Relaxed crystal structures

Na2TiWO6 (R3), relaxed in HSE06:
{"group": "R3", "cell": {"a": 5.199, "c": 15.698}, "sites": [["Na", "3a", 0, 0, 0.358], ["Na", "3a", 0, 0, 0.6418], ["Ti", "3a", 0, 0, 0.1478], ["W", "3a", 0, 0, 0.8463], ["O", "9b", 0.3328, 0.0584, 0.2357], ["O", "9b", 0.6808, 0.9449, 0.7627]]}

Li2TiWO6 (R3), relaxed in HSE06:
{"group": "R3", "cell": {"a": 5.067, "c": 14.216}, "sites": [["Li", "3a", 0, 0, 0.363], ["Li", "3a", 0, 0, 0.6459], ["Ti", "3a", 0, 0, 0.1447], ["W", "3a", 0, 0, 0.8516], ["O", "9b", 0.3283, 0.0355, 0.243], ["O", "9b", 0.6846, 0.9699, 0.7578]]}

Li2TiWO6 (R3), relaxed in r2SCAN:
{"group": "R3", "cell": {"a": 5.073, "c": 14.124}, "sites": [["Li", "3a", 0, 0, 0.363], ["Li", "3a", 0, 0, 0.6479], ["Ti", "3a", 0, 0, 0.1463], ["W", "3a", 0, 0, 0.8545], ["O", "9b", 0.3274, 0.0339, 0.2465], ["O", "9b", 0.6854, 0.9723, 0.7594]]}

Na2TiMoO6 (R3), relaxed in HSE06:
{"group": "R3", "cell": {"a": 5.194, "c": 15.654}, "sites": [["Na", "3a", 0, 0, 0.358], ["Na", "3a", 0, 0, 0.6417], ["Ti", "3a", 0, 0, 0.1437], ["Mo", "3a", 0, 0, 0.8465], ["O", "9b", 0.3345, 0.0596, 0.2335], ["O", "9b", 0.6812, 0.9442, 0.7603]]}

Na2TiMoO6 (R-3), relaxed in HSE06:
{"group": "R-3", "cell": {"a": 5.192, "c": 31.27}, "sites": [["Na", "6c", 0, 0, 0.1784], ["Na", "6c", 0, 0, 0.3207], ["Ti", "6c", 0, 0, 0.0738], ["Mo", "6c", 0, 0, 0.4248], ["O", "18f", 0.6654, 0.9396, 0.119], ["O", "18f", 0.6516, 0.7218, 0.049]]}

Na2TiWO6 (P-1), relaxed in HSE06:
{"group": "P-1", "cell": {"a": 5.211, "b": 9.011, "c": 6.053, "alpha": 120.13, "beta": 90.21, "gamma": 89.66}, "sites": [["Na", "2i", 0.0055, 0.8501, 0.5768], ["Na", "2i", 0.4906, 0.366, 0.5721], ["Ti", "2i", -0.0025, 0.6434, 0.9563], ["W", "2i", 0.5049, 0.1571, 0.9476], ["O", "2i", 0.3122, 0.768, 0.2282], ["O", "2i", 0.8033, 0.8793, 0.2156], ["O", "2i", 0.8979, 0.5775, 0.212], ["O", "2i", 0.7846, 0.2632, 0.1961], ["O", "2i", 0.3138, 0.365, 0.2021], ["O", "2i", 0.3861, 0.0686, 0.2028]]}

Na2TiMoO6 (P-1), relaxed in HSE06:
{"group": "P-1", "cell": {"a": 5.195, "b": 9.097, "c": 5.99, "alpha": 118.83, "beta": 89.9, "gamma": 91.04}, "sites": [["Na", "2i", 0.7648, 0.1047, 0.5571], ["Na", "2i", 0.25, 0.6129, 0.5849], ["Ti", "2i", 0.7461, 0.9236, 0.9585], ["Mo", "2i", 0.2551, 0.3757, 0.9353], ["O", "2i", 0.0525, 0.0058, 0.2099], ["O", "2i", 0.5727, 0.1197, 0.2035], ["O", "2i", 0.6247, 0.8238, 0.247], ["O", "2i", 0.5497, 0.5054, 0.1945], ["O", "2i", 0.0436, 0.6277, 0.2125], ["O", "2i", 0.1601, 0.3236, 0.1891]]}

Na2TiWO6 (R3), relaxed in HSE06:
{"group": "R3", "cell": {"a": 5.388, "c": 13.405}, "sites": [["Na", "3a", 0, 0, 0.272], ["Na", "3a", 0, 0, 0.77], ["Ti", "3a", 0, 0, 0.0198], ["W", "3a", 0, 0, 0.5146], ["O", "9b", 0.1162, 0.3381, 0.0862], ["O", "9b", 0.6703, 0.8888, 0.584]]}

Na2TiWO6 (P31c), relaxed in HSE06:
{"group": "P31c", "cell": {"a": 5.184, "c": 10.618}, "sites": [["Na", "2b", "2/3", "1/3", 0.55], ["Na", "2b", "2/3", "1/3", 0.9641], ["Ti", "2b", "2/3", "1/3", 0.2661], ["W", "2a", 0, 0, 0.2455], ["O", "6c", 0.328, 0.0604, 0.3576], ["O", "6c", 0.3297, 0.27, 0.1511]]}
